Relaxed structures from a DFT study of the aqueous oxidation of the Ge-Si bond of GeF3-SiH3 (a cluster model of SiGe) by HO2⁻; 3 further explicit waters, multistep oxidation

They can include metastable forms and fragments. Learned potentials proposed many of the starting structures.

The reactants' complex (3 F, 1 Ge, 10 H, 5 O and 1 Si atoms, charge -1, singlet), relaxed in B3LYP-D4 in a continuum of water:
20
pbc="F F F"
F 2.157 2.16 -0.915
Ge 1.464 0.679 -1.567
F -0.261 1.081 -1.508
F 1.593 -0.38 -0.154
Si 2.314 -0.175 -3.656
O 0.297 -0.634 2.417
O -1.057 -0.125 2.187
O -0.781 2.325 1.255
O -2.556 -1.471 3.873
O -1.859 -1.102 -0.133
H 1.501 -1.381 -3.906
H 2.081 0.923 -4.614
H 3.739 -0.448 -3.383
H 0.718 -0.537 1.544
H -0.883 1.397 1.632
H -0.683 2.18 0.302
H -1.976 -0.966 3.219
H -2.78 -2.296 3.419
H -1.549 -0.75 0.759
H -1.48 -0.478 -0.771

The products' complex (3 F, 1 Ge, 10 H, 5 O and 1 Si atoms, charge -1, singlet), relaxed in B3LYP-D4 in a continuum of water:
20
pbc="F F F"
F -0.042 2.257 -1.734
Ge -0.015 0.636 -0.89
F 0.198 -0.197 -2.521
F -1.821 0.421 -1.076
Si 3.019 0.201 -1.641
O -0.322 1.359 0.79
O 1.81 0.603 -0.613
O -2.198 -1.855 1.276
O -2.259 0.573 2.449
O -0.064 -1.28 -0.119
H 3.008 -1.243 -1.998
H 4.303 0.488 -0.948
H 2.99 0.992 -2.899
H 0.526 1.534 1.225
H -2.042 -2.539 1.945
H -0.883 -1.521 0.43
H -2.321 -1.008 1.783
H -1.549 0.919 1.839
H -3.046 1.103 2.254
H 0.708 -1.443 0.447

An intermediate (3 F, 1 Ge, 10 H, 5 O and 1 Si atoms, charge -1, singlet), relaxed in B3LYP-D4 in a continuum of water:
20
pbc="F F F"
F -2.132 1.911 -1.789
Ge -1.099 3.003 -0.654
F -1.3 1.804 0.785
F 0.501 2.174 -1.207
Si 2.061 -0.238 2.074
O 1.447 -1.251 0.863
O 0.41 -2.077 1.464
O -1.664 -0.777 -2.145
O 1.068 -0.422 -1.811
O -1.743 -0.875 0.614
H 0.987 0.629 2.601
H 2.645 -1.058 3.158
H 3.094 0.535 1.35
H 1.205 -0.805 -0.92
H -1.784 -0.964 -0.371
H -0.677 -0.754 -2.129
H -1.909 0.172 -2.122
H 0.923 0.531 -1.63
H -1.599 0.088 0.745
H -0.435 -1.626 1.124
